Relaxed point defects in Zn4SeS3 (P3m1)

Each is one defect in a periodic cell, named by the atoms that it adds and removes. Nearby atoms may have rearranged, and its site needn't be the most stable one. Unless it was free, the lattice is the bulk crystal's, which may come from another functional.

P in place of one S atom (PS20Se7Zn28, charge +1, atomic moments summing to 1.4 μB), relaxed in r2SCAN+rVV10:
56
Lattice="-7.6755 -6.6472 0 -9.5944 3.3236 0 0 0 -12.6146" pbc="T T T"
Zn -7.68 2.234 -12.604
Se -11.515 -4.42 -10.158
Se -7.703 -4.403 -10.2
Se -13.426 -1.085 -10.184
Se -9.595 -1.089 -10.159
Se -5.76 -1.094 -10.158
Se -1.918 -1.103 -10.159
Se -7.671 2.263 -10.122
Zn -9.602 -5.537 -9.217
Zn -11.525 -2.207 -9.217
Zn -7.679 -2.212 -9.209
Zn -3.837 -2.204 -9.209
Zn -15.374 -2.113 -9.2
Zn -9.589 1.118 -9.204
Zn -5.761 1.114 -9.201
S -9.631 -5.551 -6.92
P -15.345 -2.237 -6.915
S -11.478 -2.222 -6.922
S -7.674 -2.225 -6.91
S -3.818 -2.23 -6.912
S -9.582 1.099 -6.907
S -5.759 1.088 -6.903
Zn -7.693 -4.464 -6.193
Zn -13.408 -1.144 -6.179
Zn -5.741 -1.131 -6.151
Zn -1.899 -1.117 -6.152
Zn -11.532 -4.435 -6.146
Zn -9.581 -1.104 -6.136
Zn -7.66 2.243 -6.107
S -11.514 -4.442 -3.82
S -7.665 -4.438 -3.847
S -13.429 -1.117 -3.836
S -9.596 -1.107 -3.815
S -5.755 -1.107 -3.826
S -1.92 -1.117 -3.827
S -7.672 2.18 -3.788
Zn -9.587 -5.541 -3.09
Zn -15.341 -2.233 -3.086
Zn -11.511 -2.224 -3.079
Zn -7.671 -2.22 -3.09
Zn -3.839 -2.216 -3.086
Zn -9.603 1.105 -3.052
Zn -5.751 1.103 -3.044
S -9.602 -5.535 -0.752
S -7.678 -2.206 -0.753
S -15.351 -2.204 -0.745
S -11.513 -2.211 -0.741
S -3.838 -2.206 -0.747
S -9.595 1.115 -0.713
S -5.763 1.115 -0.705
Zn -11.511 -4.429 -0.002
Zn -7.686 -4.423 -0.041
Zn -13.436 -1.102 -0.027
Zn -9.597 -1.106 -0.006
Zn -5.762 -1.113 -0.001
Zn -1.927 -1.103 -0.003

P in place of one S atom (PS20Se7Zn28, charge -1), relaxed in r2SCAN+rVV10:
56
Lattice="-7.6755 -6.6472 0 -9.5944 3.3236 0 0 0 -12.6146" pbc="T T T"
Zn -11.559 -4.424 -12.61
Zn -9.596 -1.106 -12.597
Se -5.754 -1.11 -10.156
Se -1.922 -1.097 -10.151
Se -11.522 -4.423 -10.148
Se -7.692 -4.409 -10.137
Se -13.422 -1.091 -10.138
Se -9.593 -1.101 -10.141
Se -7.672 2.198 -10.136
Zn -15.352 -2.207 -9.266
Zn -9.595 -5.521 -9.23
Zn -11.516 -2.199 -9.224
Zn -7.671 -2.208 -9.222
Zn -3.834 -2.207 -9.223
Zn -9.594 1.116 -9.224
Zn -5.757 1.106 -9.226
S -9.608 -5.531 -6.91
S -15.35 -2.203 -6.934
S -11.503 -2.215 -6.907
S -7.675 -2.2 -6.903
S -3.838 -2.201 -6.903
S -9.613 1.108 -6.904
S -5.754 1.117 -6.905
Zn -7.681 -4.428 -6.166
Zn -13.432 -1.107 -6.165
Zn -7.683 2.221 -6.171
Zn -11.515 -4.429 -6.131
Zn -9.595 -1.104 -6.129
Zn -5.758 -1.098 -6.138
Zn -1.929 -1.097 -6.132
S -7.685 -4.413 -3.854
S -13.435 -1.091 -3.854
S -7.66 2.208 -3.859
S -11.517 -4.418 -3.808
S -9.597 -1.093 -3.806
S -5.754 -1.107 -3.818
S -1.921 -1.097 -3.809
Zn -9.583 -5.515 -3.045
Zn -15.353 -2.212 -2.998
Zn -11.534 -2.187 -3.048
Zn -7.675 -2.219 -3.042
Zn -3.834 -2.217 -3.039
Zn -9.572 1.133 -3.048
Zn -5.762 1.114 -3.04
S -9.628 -5.497 -0.723
P -15.352 -2.207 -0.73
S -11.499 -2.205 -0.726
S -7.686 -2.202 -0.719
S -3.795 -2.202 -0.717
S -9.604 1.096 -0.725
S -5.778 1.081 -0.717
Zn -7.623 -4.463 -0.005
Zn -13.489 -1.144 -0.01
Zn -5.74 -1.139 0.001
Zn -1.902 -1.07 0
Zn -7.689 2.285 -0.006

P in place of one S atom (PS20Se7Zn28, atomic moments summing to 0.7 μB), relaxed in r2SCAN+rVV10:
56
Lattice="-7.6755 -6.6472 0 -9.5944 3.3236 0 0 0 -12.6146" pbc="T T T"
Zn -13.465 -1.113 -12.591
Se -11.509 -4.452 -10.172
Se -7.683 -4.424 -10.153
Se -9.599 -1.116 -10.161
Se -5.753 -1.115 -10.169
Se -1.916 -1.119 -10.171
Se -7.668 2.186 -10.153
Se -13.409 -1.103 -10.143
Zn -9.597 -5.559 -9.223
Zn -11.508 -2.251 -9.219
Zn -15.347 -2.234 -9.249
Zn -7.671 -2.22 -9.22
Zn -3.84 -2.211 -9.218
Zn -9.596 1.095 -9.222
Zn -5.76 1.095 -9.217
S -9.602 -5.543 -6.917
S -15.345 -2.221 -6.939
S -11.505 -2.225 -6.917
S -7.673 -2.209 -6.914
S -3.828 -2.211 -6.914
S -9.603 1.097 -6.918
S -5.747 1.099 -6.912
Zn -7.674 -4.433 -6.18
Zn -13.434 -1.113 -6.175
Zn -7.676 2.203 -6.179
Zn -11.513 -4.437 -6.141
Zn -9.594 -1.11 -6.143
Zn -5.749 -1.119 -6.145
Zn -1.914 -1.109 -6.142
S -7.677 -4.423 -3.869
S -13.436 -1.105 -3.86
S -7.662 2.198 -3.867
S -11.511 -4.429 -3.818
S -9.597 -1.105 -3.82
S -5.756 -1.115 -3.825
S -1.919 -1.106 -3.817
Zn -9.578 -5.521 -3.076
Zn -11.529 -2.199 -3.077
Zn -7.676 -2.226 -3.073
Zn -3.834 -2.223 -3.07
Zn -9.574 1.12 -3.073
Zn -5.76 1.108 -3.067
Zn -15.353 -2.222 -3.033
P -15.341 -2.219 -0.751
S -9.572 -5.517 -0.739
S -11.524 -2.208 -0.74
S -7.687 -2.194 -0.737
S -3.798 -2.212 -0.734
S -9.576 1.102 -0.738
S -5.737 1.076 -0.733
Zn -11.511 -4.434 -0.017
Zn -7.614 -4.418 -0.007
Zn -9.602 -1.103 0
Zn -5.737 -1.137 -0.012
Zn -1.886 -1.089 -0.014
Zn -7.639 2.262 -0.021
